Relaxed structures: F-43m AlSb(100) on Fm-3m KCl(100)

2 cells of AlSb(100) on 2 of KCl(100), with [001] along [001]; the film is strained by +1.2% and +1.2% in the plane and −1.3% along its normal. The learned potential PET-MAD placed the film on the substrate, for up to three pairs of terminations. DFT then relaxed up to 6 Å on each side of the interface, with the rest of the substrate held and the rest of the film rigid, and the same atoms of each slab alone.

The interface (16 Al, 12 Cl, 12 K and 16 Sb atoms), relaxed in r2SCAN+rVV10:
56
Lattice="4.4126 4.4126 0 -4.4126 4.4126 0 0 0 53.76" pbc="T T F"
Cl -0.002 0.002 6.727
Cl -0.002 4.414 6.727
K -2.207 2.208 6.752
K 2.205 2.208 6.752
Cl -2.204 2.209 9.845
Cl 2.209 2.209 9.845
K -4.405 4.418 9.845
K 0.007 4.418 9.845
Cl 0 0 12.969
K -2.206 2.206 12.969
K 2.206 2.206 12.969
Cl 0 4.413 12.969
K 0 0 16.089
Cl -2.206 2.206 16.089
Cl 2.206 2.206 16.089
K 0 4.413 16.089
K -2.169 6.622 19.136
K -2.177 2.205 19.219
Cl -4.377 4.418 19.239
Cl 0.032 4.409 19.239
Cl -2.134 6.621 22.057
K -4.332 4.401 22.473
K 0.064 4.4 22.472
Cl -2.132 2.19 22.559
Al -2.126 2.144 24.993
Sb 0.368 2.127 25.586
Sb -0.206 6.54 25.589
Al -4.331 4.335 27.177
Al 0.085 4.334 27.177
Sb -2.123 4.327 28.7
Sb 2.29 4.334 28.702
Al -2.123 2.124 30.219
Al -2.123 6.537 30.219
Sb 0.083 2.124 31.741
Sb 0.084 6.537 31.741
Al -4.329 4.33 33.263
Al 0.084 4.33 33.263
Sb -2.123 4.33 34.785
Sb 2.29 4.33 34.785
Al -2.123 2.124 36.307
Al -2.123 6.537 36.307
Sb 0.083 2.124 37.828
Sb 0.084 6.537 37.828
Al -4.329 4.33 39.35
Al 0.084 4.33 39.35
Sb -2.123 4.33 40.872
Sb 2.29 4.33 40.872
Al -2.123 2.124 42.394
Al -2.123 6.537 42.394
Sb 0.119 2.125 43.911
Sb 0.049 6.538 43.913
Al -4.329 4.334 45.481
Al 0.08 4.331 45.484
Al -2.112 6.54 46.382
Sb 2.29 4.599 47.048
Sb -2.125 4.073 47.053

The strained slab of F-43m AlSb(100) alone (16 Al and 16 Sb atoms), relaxed in r2SCAN+rVV10:
32
Lattice="4.4126 4.4126 0 -4.4126 4.4126 0 0 0 34.56" pbc="T T F"
Sb 0.382 2.121 6.495
Sb -0.197 6.534 6.495
Al -2.113 2.123 6.827
Al -4.323 4.327 8.111
Al 0.092 4.327 8.111
Sb -2.116 4.315 9.672
Sb 2.297 4.335 9.674
Al -2.117 2.119 11.192
Al -2.117 6.531 11.192
Sb 0.09 2.119 12.714
Sb 0.09 6.531 12.714
Al -4.323 4.325 14.236
Al 0.089 4.325 14.236
Sb -2.117 4.325 15.758
Sb 2.296 4.325 15.758
Al -2.117 2.119 17.28
Al -2.117 6.531 17.28
Sb 0.09 2.119 18.801
Sb 0.09 6.531 18.801
Al -4.323 4.325 20.323
Al 0.089 4.325 20.323
Sb -2.117 4.325 21.845
Sb 2.296 4.325 21.845
Al -2.117 2.119 23.367
Al -2.117 6.531 23.367
Sb 0.125 2.12 24.884
Sb 0.055 6.533 24.886
Al -4.323 4.328 26.454
Al 0.086 4.326 26.457
Al -2.106 6.535 27.355
Sb -2.119 4.067 28.027
Sb 2.296 4.593 28.021

The interface (16 Al, 12 Cl, 12 K and 16 Sb atoms), relaxed in r2SCAN+rVV10:
56
Lattice="4.4126 4.4126 0 -4.4126 4.4126 0 0 0 57.6" pbc="T T F"
Cl -0.002 0.002 6.92
K -2.207 2.208 6.945
K 2.205 2.208 6.945
Cl -0.002 4.414 6.92
Cl -2.204 2.209 10.038
Cl 2.209 2.209 10.038
K -4.405 4.418 10.038
K 0.007 4.418 10.038
Cl 0 0 13.162
K -2.206 2.206 13.162
K 2.206 2.206 13.162
Cl 0 4.413 13.162
K 0 0 16.282
Cl -2.206 2.206 16.282
Cl 2.206 2.206 16.282
K 0 4.413 16.282
K -2.196 2.206 19.418
Cl 0.014 4.408 19.418
K -2.197 6.608 19.418
Cl 0.005 8.819 19.412
Cl -2.186 2.206 22.541
K 0.05 4.402 22.545
Cl -2.187 6.591 22.541
K -0.002 8.81 22.532
Sb -2.158 4.394 25.599
Al -2.039 2.836 27.599
Al -2.04 5.949 27.599
Sb 0.167 2.196 28.987
Sb 0.168 6.588 28.987
Al -4.27 4.392 30.525
Al 0.177 4.392 30.539
Sb -2.046 4.391 32.053
Sb 2.367 4.391 32.053
Al -2.046 2.185 33.575
Al -2.046 6.598 33.575
Sb 0.16 2.185 35.096
Sb 0.16 6.598 35.096
Al -4.252 4.391 36.618
Al 0.16 4.391 36.618
Sb -2.046 4.391 38.14
Sb 2.367 4.391 38.14
Al -2.046 2.185 39.662
Al -2.046 6.598 39.662
Sb 0.16 2.185 41.184
Sb 0.16 6.598 41.184
Al -4.252 4.391 42.706
Al 0.16 4.391 42.706
Sb -2.046 4.391 44.227
Sb 2.367 4.391 44.227
Al -2.047 2.204 45.735
Al -2.048 6.576 45.746
Sb 0.153 2.202 47.274
Sb 0.168 6.615 47.274
Al 0.797 4.408 48.641
Al 3.922 4.408 48.636
Sb 2.365 4.283 50.643

The strained slab of F-43m AlSb(100) alone (16 Al and 16 Sb atoms), relaxed in r2SCAN+rVV10:
32
Lattice="4.4126 4.4126 0 -4.4126 4.4126 0 0 0 38.4" pbc="T T F"
Sb -2.196 4.386 6.687
Al -2.023 2.83 8.668
Al -2.022 5.943 8.666
Sb 0.184 2.193 10.049
Sb 0.184 6.579 10.05
Al -4.264 4.386 11.583
Al 0.182 4.386 11.6
Sb -2.04 4.383 13.112
Sb 2.372 4.383 13.112
Al -2.04 2.176 14.634
Al -2.04 6.589 14.634
Sb 0.166 2.176 16.156
Sb 0.166 6.589 16.156
Al -4.247 4.383 17.677
Al 0.166 4.383 17.677
Sb -2.04 4.383 19.199
Sb 2.372 4.383 19.199
Al -2.04 2.176 20.721
Al -2.04 6.589 20.721
Sb 0.166 2.176 22.243
Sb 0.166 6.589 22.243
Al -4.247 4.383 23.765
Al 0.166 4.383 23.765
Sb -2.04 4.383 25.287
Sb 2.372 4.383 25.287
Al -2.041 2.196 26.795
Al -2.042 6.568 26.805
Sb 0.159 2.193 28.333
Sb 0.174 6.606 28.333
Al 0.803 4.399 29.701
Al 3.928 4.399 29.695
Sb 2.37 4.274 31.702
